Relaxed structures from a DFT study of an adlayer of NO on Si-terminated NbSi2(10-12)

They can include metastable forms and reference structures, such as a clean host or a free molecule. Learned potentials proposed many of the starting structures, and made any amorphous part.

A slab (NNb27OSi60), relaxed in rev-vdW-DF2 with the first 45 atoms held:
89
Lattice="14.3393 0 0 -4.658 10.7008 0 0 0 25" pbc="T T F"
Si 10.837 1.617 6
Si 6.56 2.243 6.037
Si -0.275 5.184 6
Si 9.787 5.81 6.037
Si 2.952 8.751 6
Si -1.325 9.377 6.037
Si 13.782 0.504 6.487
Si 2.67 4.071 6.487
Si 5.897 7.638 6.487
Nb 8.364 0.541 6.881
Si 4.105 1.081 6.863
Nb 11.592 4.108 6.881
Si 7.332 4.648 6.863
Nb 0.479 7.674 6.881
Si 10.559 8.215 6.863
Nb 0.284 2.986 7.313
Nb 3.511 6.553 7.313
Nb 6.738 10.12 7.313
Nb 1.702 0.082 7.744
Nb 4.929 3.648 7.744
Nb 8.156 7.215 7.744
Si 9.119 3.031 7.763
Si -1.993 6.598 7.763
Si 1.234 10.165 7.763
Si 12.238 1.901 8.138
Si 1.126 5.468 8.138
Si 4.353 9.035 8.138
Si 6.803 2.023 8.588
Si 2.526 2.649 8.626
Si 10.03 5.59 8.588
Si 5.753 6.216 8.626
Si -1.082 9.157 8.588
Si 8.981 9.783 8.626
Si 9.748 0.911 9.076
Si -1.364 4.478 9.076
Si 1.863 8.045 9.076
Nb 4.331 0.947 9.47
Si 0.071 1.487 9.451
Nb 7.558 4.514 9.47
Si 3.298 5.054 9.451
Nb 10.785 8.081 9.47
Si 6.525 8.621 9.451
Nb 10.589 3.393 9.901
Nb -0.523 6.96 9.901
Nb 2.704 10.526 9.901
Nb 12.012 0.486 10.318
Si 5.094 3.43 10.342
Nb 0.89 4.063 10.318
Si 8.336 6.992 10.307
Nb 4.112 7.618 10.294
Si -2.796 10.561 10.32
Si 8.212 2.299 10.743
Si 11.453 5.867 10.697
Si 0.327 9.439 10.707
Si 2.716 2.422 11.243
Si 12.829 3.068 11.184
Si 5.981 6.006 11.201
Si 1.699 6.627 11.181
Si 9.231 9.588 11.211
Si 4.958 10.155 11.209
Si 5.732 1.35 11.745
Si 8.926 4.848 11.673
Si -2.183 8.462 11.697
Nb 3.512 4.94 12.006
Nb 6.817 8.48 11.99
Nb 0.296 1.378 12.052
Si 10.445 1.931 12.201
Si -0.684 5.468 12.199
Si 2.526 9.078 12.199
Nb 3.356 0.207 12.408
Nb 9.775 7.356 12.442
Nb 6.54 3.818 12.486
Nb 8.008 0.847 12.881
Nb 11.164 4.486 12.862
Si 3.977 7.316 12.942
Nb 0.058 8.029 12.864
Si 12.204 0.307 12.959
Si 1.159 3.813 12.953
Si 4.158 2.631 13.217
Si -3.648 9.776 13.222
O 8.021 7.368 13.535
Si 12.81 2.657 13.597
Si 8.914 3.277 13.63
Si 1.699 6.18 13.609
Si -2.216 6.897 13.603
Si 1.028 10.438 13.635
Si 6.633 6.385 13.651
N 5.471 7.896 13.747
Si 5.273 9.795 13.709

A slab (NNb27OSi60), relaxed in rev-vdW-DF2 with the first 45 atoms held:
89
Lattice="14.3393 0 0 -4.658 10.7008 0 0 0 25" pbc="T T F"
Si 10.837 1.617 6
Si 6.56 2.243 6.037
Si -0.275 5.184 6
Si 9.787 5.81 6.037
Si 2.952 8.751 6
Si -1.325 9.377 6.037
Si 13.782 0.504 6.487
Si 2.67 4.071 6.487
Si 5.897 7.638 6.487
Nb 8.364 0.541 6.881
Si 4.105 1.081 6.863
Nb 11.592 4.108 6.881
Si 7.332 4.648 6.863
Nb 0.479 7.674 6.881
Si 10.559 8.215 6.863
Nb 0.284 2.986 7.313
Nb 3.511 6.553 7.313
Nb 6.738 10.12 7.313
Nb 1.702 0.082 7.744
Nb 4.929 3.648 7.744
Nb 8.156 7.215 7.744
Si 9.119 3.031 7.763
Si -1.993 6.598 7.763
Si 1.234 10.165 7.763
Si 12.238 1.901 8.138
Si 1.126 5.468 8.138
Si 4.353 9.035 8.138
Si 6.803 2.023 8.588
Si 2.526 2.649 8.626
Si 10.03 5.59 8.588
Si 5.753 6.216 8.626
Si -1.082 9.157 8.588
Si 8.981 9.783 8.626
Si 9.748 0.911 9.076
Si -1.364 4.478 9.076
Si 1.863 8.045 9.076
Nb 4.331 0.947 9.47
Si 0.071 1.487 9.451
Nb 7.558 4.514 9.47
Si 3.298 5.054 9.451
Nb 10.785 8.081 9.47
Si 6.525 8.621 9.451
Nb 10.589 3.393 9.901
Nb -0.523 6.96 9.901
Nb 2.704 10.526 9.901
Nb 12.007 0.49 10.346
Si 5.08 3.423 10.322
Nb 0.895 4.053 10.305
Si 8.296 6.984 10.306
Nb 4.116 7.627 10.305
Si -2.779 10.574 10.319
Si 8.23 2.3 10.712
Si 11.462 5.859 10.706
Si 0.353 9.418 10.697
Si 9.237 9.547 11.127
Si 2.756 2.452 11.222
Si 12.839 3.052 11.176
Si 5.94 5.995 11.248
Si 1.709 6.607 11.156
Si 4.953 10.184 11.172
Si 5.731 1.311 11.69
Si 8.932 4.869 11.709
Si -2.187 8.435 11.695
Nb 3.529 4.952 12.048
Nb 0.362 1.328 12.096
Nb 6.772 8.5 12.061
Si 10.446 1.926 12.203
Si -0.681 5.499 12.238
Si 2.573 9.044 12.228
Nb 6.585 3.765 12.402
Nb 9.77 7.301 12.381
Nb 3.311 0.239 12.473
Nb 7.965 0.886 12.871
Si 1.103 3.894 12.925
Nb 11.2 4.448 12.855
Si 4.386 7.423 12.935
Nb 0.059 8.044 12.87
Si 12.291 0.25 13.027
Si 4.276 2.661 13.179
Si 7.404 6.156 13.199
N 1.546 0.349 13.496
Si 12.835 2.634 13.602
Si 8.919 3.296 13.617
Si 1.851 6.362 13.572
Si -2.236 6.905 13.621
Si 9.563 9.541 13.559
Si 5.057 9.873 13.584
Si 1.024 10.454 13.616
O -3.608 10.292 14.597

A slab (NNb27OSi60), relaxed in rev-vdW-DF2 with the first 45 atoms held:
89
Lattice="14.3393 0 0 -4.658 10.7008 0 0 0 25" pbc="T T F"
Si 10.837 1.617 6
Si 6.56 2.243 6.037
Si -0.275 5.184 6
Si 9.787 5.81 6.037
Si 2.952 8.751 6
Si -1.325 9.377 6.037
Si 13.782 0.504 6.487
Si 2.67 4.071 6.487
Si 5.897 7.638 6.487
Nb 8.364 0.541 6.881
Si 4.105 1.081 6.863
Nb 11.592 4.108 6.881
Si 7.332 4.648 6.863
Nb 0.479 7.674 6.881
Si 10.559 8.215 6.863
Nb 0.284 2.986 7.313
Nb 3.511 6.553 7.313
Nb 6.738 10.12 7.313
Nb 1.702 0.082 7.744
Nb 4.929 3.648 7.744
Nb 8.156 7.215 7.744
Si 9.119 3.031 7.763
Si -1.993 6.598 7.763
Si 1.234 10.165 7.763
Si 12.238 1.901 8.138
Si 1.126 5.468 8.138
Si 4.353 9.035 8.138
Si 6.803 2.023 8.588
Si 2.526 2.649 8.626
Si 10.03 5.59 8.588
Si 5.753 6.216 8.626
Si -1.082 9.157 8.588
Si 8.981 9.783 8.626
Si 9.748 0.911 9.076
Si -1.364 4.478 9.076
Si 1.863 8.045 9.076
Nb 4.331 0.947 9.47
Si 0.071 1.487 9.451
Nb 7.558 4.514 9.47
Si 3.298 5.054 9.451
Nb 10.785 8.081 9.47
Si 6.525 8.621 9.451
Nb 10.589 3.393 9.901
Nb -0.523 6.96 9.901
Nb 2.704 10.526 9.901
Nb 12.004 0.485 10.309
Si 5.076 3.421 10.317
Nb 0.891 4.058 10.302
Si 8.33 6.995 10.344
Nb 4.126 7.626 10.343
Si -2.795 10.557 10.324
Si 8.229 2.293 10.701
Si 11.465 5.854 10.703
Si 0.339 9.434 10.712
Si 2.722 2.426 11.244
Si 12.825 3.061 11.169
Si 5.989 5.981 11.173
Si 1.729 6.628 11.175
Si 9.195 9.581 11.244
Si 4.951 10.201 11.184
Si 5.711 1.309 11.704
Si 8.952 4.85 11.671
Si -2.171 8.409 11.707
Nb 0.31 1.395 12.035
Nb 3.521 4.925 12.04
Nb 6.788 8.496 12.081
Si 10.453 1.9 12.227
Si -0.644 5.461 12.215
Si 2.564 9.046 12.182
Nb 3.374 0.198 12.405
Nb 6.584 3.732 12.394
Nb 9.733 7.357 12.568
Si 12.241 0.258 12.946
Nb 7.973 0.88 12.854
Si 1.154 3.823 12.938
Nb 11.192 4.466 12.87
Nb 0.08 8.015 12.872
Si 4.456 7.304 13.024
Si -3.573 9.843 13.135
Si 4.187 2.612 13.198
Si 6.579 6.034 13.528
Si 12.874 2.66 13.57
Si 8.929 3.295 13.617
Si 1.77 6.226 13.573
Si -2.154 6.838 13.64
N 7.761 7.375 13.582
Si 4.855 9.678 13.589
Si 1.049 10.419 13.607
O 8.883 7.591 14.391

A slab (NNb27OSi60), relaxed in rev-vdW-DF2 with the first 45 atoms held:
89
Lattice="14.3393 0 0 -4.658 10.7008 0 0 0 25" pbc="T T F"
Si 10.837 1.617 6
Si 6.56 2.243 6.037
Si -0.275 5.184 6
Si 9.787 5.81 6.037
Si 2.952 8.751 6
Si -1.325 9.377 6.037
Si 13.782 0.504 6.487
Si 2.67 4.071 6.487
Si 5.897 7.638 6.487
Nb 8.364 0.541 6.881
Si 4.105 1.081 6.863
Nb 11.592 4.108 6.881
Si 7.332 4.648 6.863
Nb 0.479 7.674 6.881
Si 10.559 8.215 6.863
Nb 0.284 2.986 7.313
Nb 3.511 6.553 7.313
Nb 6.738 10.12 7.313
Nb 1.702 0.082 7.744
Nb 4.929 3.648 7.744
Nb 8.156 7.215 7.744
Si 9.119 3.031 7.763
Si -1.993 6.598 7.763
Si 1.234 10.165 7.763
Si 12.238 1.901 8.138
Si 1.126 5.468 8.138
Si 4.353 9.035 8.138
Si 6.803 2.023 8.588
Si 2.526 2.649 8.626
Si 10.03 5.59 8.588
Si 5.753 6.216 8.626
Si -1.082 9.157 8.588
Si 8.981 9.783 8.626
Si 9.748 0.911 9.076
Si -1.364 4.478 9.076
Si 1.863 8.045 9.076
Nb 4.331 0.947 9.47
Si 0.071 1.487 9.451
Nb 7.558 4.514 9.47
Si 3.298 5.054 9.451
Nb 10.785 8.081 9.47
Si 6.525 8.621 9.451
Nb 10.589 3.393 9.901
Nb -0.523 6.96 9.901
Nb 2.704 10.526 9.901
Nb 11.998 0.493 10.304
Si 5.114 3.449 10.318
Nb 0.883 4.055 10.337
Si 8.311 7 10.32
Nb 4.125 7.616 10.304
Si -2.824 10.55 10.307
Si 8.245 2.282 10.701
Si 11.458 5.865 10.713
Si 0.349 9.417 10.696
Si 2.727 2.398 11.139
Si 12.829 3.05 11.171
Si 6.012 6.03 11.19
Si 1.73 6.594 11.163
Si 4.931 10.182 11.162
Si 9.162 9.56 11.257
Si 5.728 1.28 11.655
Si 8.971 4.869 11.668
Si -2.182 8.438 11.707
Nb 0.287 1.363 12.038
Nb 6.742 8.513 12.047
Nb 3.63 4.897 12.133
Si 10.457 1.911 12.238
Si -0.664 5.492 12.208
Si 2.521 9.088 12.225
Nb 3.339 0.164 12.365
Nb 9.823 7.334 12.401
Nb 6.476 3.833 12.507
Nb 0.082 8.018 12.846
Si 12.268 0.299 12.933
Nb 7.944 0.914 12.876
Nb 11.185 4.453 12.875
Si 4.27 7.538 12.932
Si 1.19 3.835 13.045
Si 7.559 6.237 13.149
Si -3.691 9.744 13.204
N 4.658 3.378 13.426
Si 3.141 2.401 13.574
Si 12.987 2.784 13.589
Si 8.886 3.338 13.61
Si 1.781 6.272 13.603
Si -2.184 6.864 13.623
Si 5.102 9.958 13.581
Si 0.993 10.483 13.626
O 4.908 4.701 13.879

A slab (N4Nb27O4Si60), relaxed in rev-vdW-DF2 with the first 45 atoms held:
95
Lattice="14.3393 0 0 -4.658 10.7008 0 0 0 25" pbc="T T F"
Si 10.837 1.617 6
Si 6.56 2.243 6.037
Si -0.275 5.184 6
Si 9.787 5.81 6.037
Si 2.952 8.751 6
Si -1.325 9.377 6.037
Si 13.782 0.504 6.487
Si 2.67 4.071 6.487
Si 5.897 7.638 6.487
Nb 8.364 0.541 6.881
Si 4.105 1.081 6.863
Nb 11.592 4.108 6.881
Si 7.332 4.648 6.863
Nb 0.479 7.674 6.881
Si 10.559 8.215 6.863
Nb 0.284 2.986 7.313
Nb 3.511 6.553 7.313
Nb 6.738 10.12 7.313
Nb 1.702 0.082 7.744
Nb 4.929 3.648 7.744
Nb 8.156 7.215 7.744
Si 9.119 3.031 7.763
Si -1.993 6.598 7.763
Si 1.234 10.165 7.763
Si 12.238 1.901 8.138
Si 1.126 5.468 8.138
Si 4.353 9.035 8.138
Si 6.803 2.023 8.588
Si 2.526 2.649 8.626
Si 10.03 5.59 8.588
Si 5.753 6.216 8.626
Si -1.082 9.157 8.588
Si 8.981 9.783 8.626
Si 9.748 0.911 9.076
Si -1.364 4.478 9.076
Si 1.863 8.045 9.076
Nb 4.331 0.947 9.47
Si 0.071 1.487 9.451
Nb 7.558 4.514 9.47
Si 3.298 5.054 9.451
Nb 10.785 8.081 9.47
Si 6.525 8.621 9.451
Nb 10.589 3.393 9.901
Nb -0.523 6.96 9.901
Nb 2.704 10.526 9.901
Nb 12.006 0.483 10.303
Si 5.093 3.429 10.33
Nb 0.888 4.049 10.345
Si 8.341 6.993 10.34
Si -2.815 10.561 10.307
Nb 4.122 7.606 10.355
Si 8.201 2.304 10.711
Si 11.463 5.844 10.713
Si 0.362 9.435 10.69
Si 2.775 2.426 11.131
Si 12.84 3.035 11.177
Si 6.013 5.994 11.188
Si 1.743 6.609 11.184
Si 4.937 10.187 11.173
Si 9.25 9.575 11.273
Si -2.1 8.413 11.578
Si 5.719 1.284 11.658
Si 8.896 4.847 11.714
Nb 0.277 1.372 12.042
Nb 6.776 8.5 12.044
Nb 3.566 4.868 12.135
Si -0.665 5.541 12.137
Si 10.44 1.866 12.168
Si 2.55 9.022 12.17
Nb 3.369 0.157 12.34
Nb 6.523 3.732 12.527
Nb 9.758 7.332 12.604
Nb 0.099 8.028 12.84
Nb 7.956 0.856 12.854
Si 11.931 0.144 12.978
Si 1.155 3.762 13.03
Nb 11.151 4.563 12.968
Si 4.475 7.308 13.052
Si -3.552 9.84 13.318
Si 3.186 2.402 13.514
N 7.825 7.47 13.543
Si 8.942 3.151 13.579
N 4.46 3.665 13.646
Si 6.635 6.148 13.572
Si 1.682 6.168 13.595
Si 4.861 9.669 13.605
Si 1.034 10.431 13.574
Si -1.186 2.947 13.681
N 13.265 1.055 13.766
N 11.187 6.369 13.967
Si -2.237 7.901 14.025
O 0.268 0.501 14.196
O 5.623 3.386 14.337
O 8.856 7.824 14.402
O 10.638 5.427 14.819

A slab (N4Nb27O4Si60), relaxed in rev-vdW-DF2 with the first 45 atoms held:
95
Lattice="14.3393 0 0 -4.658 10.7008 0 0 0 25" pbc="T T F"
Si 10.837 1.617 6
Si 6.56 2.243 6.037
Si -0.275 5.184 6
Si 9.787 5.81 6.037
Si 2.952 8.751 6
Si -1.325 9.377 6.037
Si 13.782 0.504 6.487
Si 2.67 4.071 6.487
Si 5.897 7.638 6.487
Nb 8.364 0.541 6.881
Si 4.105 1.081 6.863
Nb 11.592 4.108 6.881
Si 7.332 4.648 6.863
Nb 0.479 7.674 6.881
Si 10.559 8.215 6.863
Nb 0.284 2.986 7.313
Nb 3.511 6.553 7.313
Nb 6.738 10.12 7.313
Nb 1.702 0.082 7.744
Nb 4.929 3.648 7.744
Nb 8.156 7.215 7.744
Si 9.119 3.031 7.763
Si -1.993 6.598 7.763
Si 1.234 10.165 7.763
Si 12.238 1.901 8.138
Si 1.126 5.468 8.138
Si 4.353 9.035 8.138
Si 6.803 2.023 8.588
Si 2.526 2.649 8.626
Si 10.03 5.59 8.588
Si 5.753 6.216 8.626
Si -1.082 9.157 8.588
Si 8.981 9.783 8.626
Si 9.748 0.911 9.076
Si -1.364 4.478 9.076
Si 1.863 8.045 9.076
Nb 4.331 0.947 9.47
Si 0.071 1.487 9.451
Nb 7.558 4.514 9.47
Si 3.298 5.054 9.451
Nb 10.785 8.081 9.47
Si 6.525 8.621 9.451
Nb 10.589 3.393 9.901
Nb -0.523 6.96 9.901
Nb 2.704 10.526 9.901
Si 5.104 3.448 10.302
Si 8.319 6.994 10.34
Nb 4.123 7.624 10.338
Si -2.806 10.536 10.296
Nb 12.012 0.486 10.351
Nb 0.904 4.039 10.352
Si 8.248 2.283 10.71
Si 11.463 5.864 10.691
Si 0.342 9.416 10.68
Si 2.817 2.431 11.159
Si 12.829 3.05 11.168
Si 6.023 6.015 11.198
Si 1.734 6.602 11.165
Si 4.973 10.176 11.161
Si 9.276 9.591 11.269
Si 5.689 1.299 11.673
Si 8.956 4.851 11.67
Si -2.212 8.409 11.697
Nb 0.365 1.386 12.015
Nb 3.581 4.88 12.063
Nb 6.805 8.509 12.054
Si 10.416 1.931 12.18
Si -0.708 5.51 12.161
Si 2.614 8.984 12.187
Nb 3.33 0.139 12.361
Nb 6.528 3.75 12.474
Nb 9.742 7.307 12.528
Nb 0.07 7.978 12.845
Nb 11.241 4.475 12.854
Nb 7.905 0.956 12.953
Si 1.069 3.872 13.026
Si 12.408 0.243 13.063
Si 4.466 7.331 13.061
N 4.724 3.836 13.441
N 1.532 0.347 13.462
Si 1.021 10.259 13.474
Si 2.902 2.527 13.613
Si 12.933 2.682 13.585
Si 6.532 6.123 13.638
Si 1.788 6.233 13.591
N 7.785 7.391 13.566
Si 4.967 9.753 13.56
Si -2.17 6.862 13.655
Si 9.937 9.794 13.744
Si 9.108 3.624 13.824
N 7.594 2.783 14.077
O 2.535 0.969 14.372
O 8.876 7.554 14.403
O 4.232 3 14.526
O 7.333 1.627 14.817

A slab (N4Nb27O4Si60), relaxed in rev-vdW-DF2 with the first 45 atoms held:
95
Lattice="14.3393 0 0 -4.658 10.7008 0 0 0 25" pbc="T T F"
Si 10.837 1.617 6
Si 6.56 2.243 6.037
Si -0.275 5.184 6
Si 9.787 5.81 6.037
Si 2.952 8.751 6
Si -1.325 9.377 6.037
Si 13.782 0.504 6.487
Si 2.67 4.071 6.487
Si 5.897 7.638 6.487
Nb 8.364 0.541 6.881
Si 4.105 1.081 6.863
Nb 11.592 4.108 6.881
Si 7.332 4.648 6.863
Nb 0.479 7.674 6.881
Si 10.559 8.215 6.863
Nb 0.284 2.986 7.313
Nb 3.511 6.553 7.313
Nb 6.738 10.12 7.313
Nb 1.702 0.082 7.744
Nb 4.929 3.648 7.744
Nb 8.156 7.215 7.744
Si 9.119 3.031 7.763
Si -1.993 6.598 7.763
Si 1.234 10.165 7.763
Si 12.238 1.901 8.138
Si 1.126 5.468 8.138
Si 4.353 9.035 8.138
Si 6.803 2.023 8.588
Si 2.526 2.649 8.626
Si 10.03 5.59 8.588
Si 5.753 6.216 8.626
Si -1.082 9.157 8.588
Si 8.981 9.783 8.626
Si 9.748 0.911 9.076
Si -1.364 4.478 9.076
Si 1.863 8.045 9.076
Nb 4.331 0.947 9.47
Si 0.071 1.487 9.451
Nb 7.558 4.514 9.47
Si 3.298 5.054 9.451
Nb 10.785 8.081 9.47
Si 6.525 8.621 9.451
Nb 10.589 3.393 9.901
Nb -0.523 6.96 9.901
Nb 2.704 10.526 9.901
Nb 11.997 0.493 10.319
Si 5.102 3.439 10.302
Nb 0.882 4.049 10.324
Si 8.328 6.984 10.339
Si -2.804 10.575 10.308
Nb 4.14 7.618 10.386
Si 8.222 2.284 10.681
Si 11.458 5.835 10.689
Si 0.353 9.419 10.697
Si 2.727 2.41 11.131
Si 12.843 3.021 11.195
Si 6.041 6.007 11.223
Si 1.745 6.58 11.152
Si 9.174 9.561 11.197
Si 4.933 10.194 11.178
Si -2.109 8.37 11.606
Si 5.707 1.262 11.708
Si 8.938 4.816 11.686
Nb 6.798 8.553 12.009
Nb 0.304 1.329 12.082
Si 10.418 1.927 12.122
Nb 3.582 4.857 12.061
Si -0.637 5.449 12.13
Si 2.512 9.055 12.128
Nb 3.333 0.178 12.44
Nb 6.505 3.727 12.536
Nb 9.702 7.325 12.584
Nb 8.001 0.905 12.852
Nb 11.203 4.419 12.857
Nb 0.05 8.029 12.914
Si 12.01 0.239 12.991
Si 1.178 3.765 13.061
Si 4.46 7.372 13.114
Si -3.6 9.601 13.087
N 4.639 3.658 13.362
Si 3.339 2.547 13.549
Si -2.198 6.697 13.542
N 7.774 7.398 13.548
Si 1.746 6.18 13.558
Si 4.963 9.731 13.607
O 1.541 0.333 13.723
Si 13.084 2.822 13.724
Si 9.009 3.22 13.678
Si 6.513 6.204 13.66
N 13.241 1.097 13.832
Si 1.287 10.548 13.812
N -0.323 9.878 14.047
O 6.91 4.79 14.341
O 8.847 7.762 14.378
O -0.717 8.745 14.743

A slab (N6Nb27O6Si60), relaxed in rev-vdW-DF2 with the first 45 atoms held:
99
Lattice="14.3393 0 0 -4.658 10.7008 0 0 0 25" pbc="T T F"
Si 10.837 1.617 6
Si 6.56 2.243 6.037
Si -0.275 5.184 6
Si 9.787 5.81 6.037
Si 2.952 8.751 6
Si -1.325 9.377 6.037
Si 13.782 0.504 6.487
Si 2.67 4.071 6.487
Si 5.897 7.638 6.487
Nb 8.364 0.541 6.881
Si 4.105 1.081 6.863
Nb 11.592 4.108 6.881
Si 7.332 4.648 6.863
Nb 0.479 7.674 6.881
Si 10.559 8.215 6.863
Nb 0.284 2.986 7.313
Nb 3.511 6.553 7.313
Nb 6.738 10.12 7.313
Nb 1.702 0.082 7.744
Nb 4.929 3.648 7.744
Nb 8.156 7.215 7.744
Si 9.119 3.031 7.763
Si -1.993 6.598 7.763
Si 1.234 10.165 7.763
Si 12.238 1.901 8.138
Si 1.126 5.468 8.138
Si 4.353 9.035 8.138
Si 6.803 2.023 8.588
Si 2.526 2.649 8.626
Si 10.03 5.59 8.588
Si 5.753 6.216 8.626
Si -1.082 9.157 8.588
Si 8.981 9.783 8.626
Si 9.748 0.911 9.076
Si -1.364 4.478 9.076
Si 1.863 8.045 9.076
Nb 4.331 0.947 9.47
Si 0.071 1.487 9.451
Nb 7.558 4.514 9.47
Si 3.298 5.054 9.451
Nb 10.785 8.081 9.47
Si 6.525 8.621 9.451
Nb 10.589 3.393 9.901
Nb -0.523 6.96 9.901
Nb 2.704 10.526 9.901
Nb 12.012 0.501 10.336
Si 5.101 3.446 10.304
Nb 0.899 4.069 10.32
Si 8.311 7.012 10.316
Si -2.835 10.581 10.3
Nb 4.122 7.643 10.389
Si 8.209 2.295 10.695
Si 11.435 5.818 10.69
Si 0.36 9.424 10.726
Si 6.027 6.007 11.126
Si 1.722 6.591 11.099
Si 2.795 2.453 11.198
Si 4.932 10.198 11.181
Si 12.884 3.071 11.275
Si 9.285 9.627 11.262
Si -2.05 8.487 11.439
Si 5.728 1.292 11.684
Si 8.948 4.868 11.675
Nb 0.39 1.381 12.074
Si 10.338 1.916 12.132
Nb 3.582 4.897 12.065
Nb 6.838 8.497 12.072
Si 2.475 9.107 12.132
Si -0.814 5.554 12.197
Nb 3.354 0.154 12.349
Nb 9.782 7.366 12.438
Nb 6.477 3.771 12.475
Nb 7.98 0.865 12.849
Nb 11.168 4.394 12.891
Si 1.204 4.522 12.93
Si 12.288 0.647 12.956
Nb -0.014 8.058 13.099
Si 4.558 7.523 13.158
N 4.696 3.814 13.444
Si 2.247 6.78 13.493
N 8.057 7.292 13.456
N 1.542 0.138 13.63
Si 8.86 3.321 13.638
Si 6.528 6.116 13.631
Si -2.976 9.045 13.605
Si 1.066 10.491 13.623
Si 2.764 2.43 13.687
N 1.017 2.902 13.719
N 6.875 9.934 13.67
Si 12.855 2.763 13.919
Si 4.98 9.873 13.934
Si -2.648 6.497 14.066
O 2.64 0.834 14.404
O 4.084 3.032 14.525
N -1.79 8 14.553
O -0.002 2.88 14.807
O 7.601 6.858 14.766
O 6.312 9.815 15.04
O -0.473 8.1 15.063

A slab (N6Nb27O6Si60), relaxed in rev-vdW-DF2 with the first 45 atoms held:
99
Lattice="14.3393 0 0 -4.658 10.7008 0 0 0 25" pbc="T T F"
Si 10.837 1.617 6
Si 6.56 2.243 6.037
Si -0.275 5.184 6
Si 9.787 5.81 6.037
Si 2.952 8.751 6
Si -1.325 9.377 6.037
Si 13.782 0.504 6.487
Si 2.67 4.071 6.487
Si 5.897 7.638 6.487
Nb 8.364 0.541 6.881
Si 4.105 1.081 6.863
Nb 11.592 4.108 6.881
Si 7.332 4.648 6.863
Nb 0.479 7.674 6.881
Si 10.559 8.215 6.863
Nb 0.284 2.986 7.313
Nb 3.511 6.553 7.313
Nb 6.738 10.12 7.313
Nb 1.702 0.082 7.744
Nb 4.929 3.648 7.744
Nb 8.156 7.215 7.744
Si 9.119 3.031 7.763
Si -1.993 6.598 7.763
Si 1.234 10.165 7.763
Si 12.238 1.901 8.138
Si 1.126 5.468 8.138
Si 4.353 9.035 8.138
Si 6.803 2.023 8.588
Si 2.526 2.649 8.626
Si 10.03 5.59 8.588
Si 5.753 6.216 8.626
Si -1.082 9.157 8.588
Si 8.981 9.783 8.626
Si 9.748 0.911 9.076
Si -1.364 4.478 9.076
Si 1.863 8.045 9.076
Nb 4.331 0.947 9.47
Si 0.071 1.487 9.451
Nb 7.558 4.514 9.47
Si 3.298 5.054 9.451
Nb 10.785 8.081 9.47
Si 6.525 8.621 9.451
Nb 10.589 3.393 9.901
Nb -0.523 6.96 9.901
Nb 2.704 10.526 9.901
Nb 12.015 0.497 10.343
Si 5.123 3.466 10.32
Nb 0.907 4.065 10.317
Si 8.296 7.008 10.322
Nb 4.115 7.633 10.328
Si -2.841 10.566 10.301
Si 8.229 2.295 10.693
Si 11.427 5.825 10.701
Si 0.337 9.417 10.706
Si 1.723 6.616 11.146
Si 4.942 10.189 11.15
Si 2.811 2.467 11.209
Si 6.023 6.037 11.214
Si 12.892 3.062 11.268
Si 9.253 9.608 11.332
Si -2.105 8.462 11.484
Si 5.741 1.32 11.637
Si 8.954 4.882 11.684
Nb 6.751 8.511 12.048
Nb 0.409 1.392 12.075
Si 10.366 1.911 12.129
Nb 3.623 4.923 12.081
Si 2.515 9.021 12.133
Si -0.796 5.557 12.182
Nb 3.358 0.147 12.33
Nb 9.854 7.321 12.4
Nb 6.515 3.8 12.55
Nb 7.963 0.914 12.905
Nb 11.22 4.394 12.886
Si 1.22 4.504 12.923
Si 12.319 0.638 12.967
Si 4.373 7.631 12.971
Nb -0.038 8.03 13.094
Si 7.519 6.249 13.223
N 4.719 3.894 13.489
Si 1.014 10.389 13.504
N 1.567 0.157 13.613
Si 2.178 6.675 13.611
Si 2.801 2.424 13.694
N 1.056 2.897 13.728
Si -3.085 9.057 13.667
N 6.966 9.881 13.681
Si 9.04 3.495 13.804
Si 12.91 2.742 13.912
Si 5.078 9.948 13.872
Si -2.538 6.507 13.986
N 7.502 2.69 14.122
O 2.655 0.827 14.406
O 4.102 3.07 14.53
N -1.78 8.032 14.536
O 7.214 1.542 14.81
O 0.044 2.865 14.819
O 6.322 9.759 15.042
O -0.484 8.13 15.079
